Relaxed crystal structures

PtAs2 (Pa-3), relaxed in PBEsol:
{"group": "Pa-3", "cell": {"a": 5.98}, "sites": [["Pt", "4a", 0, 0, 0], ["As", "8c", 0.383, 0.383, 0.383]]}

VPt3 (Pm-3m), no spin, relaxed in r2SCAN:
{"group": "Pm-3m", "cell": {"a": 3.886}, "sites": [["V", "1a", 0, 0, 0], ["Pt", "3c", 0, 0.5, 0.5]]}

ScPt2Al (Fm-3m), relaxed in PBEsol:
{"group": "Fm-3m", "cell": {"a": 6.319}, "sites": [["Al", "4a", 0, 0, 0], ["Sc", "4b", 0.5, 0.5, 0.5], ["Pt", "8c", 0.25, 0.25, 0.25]]}
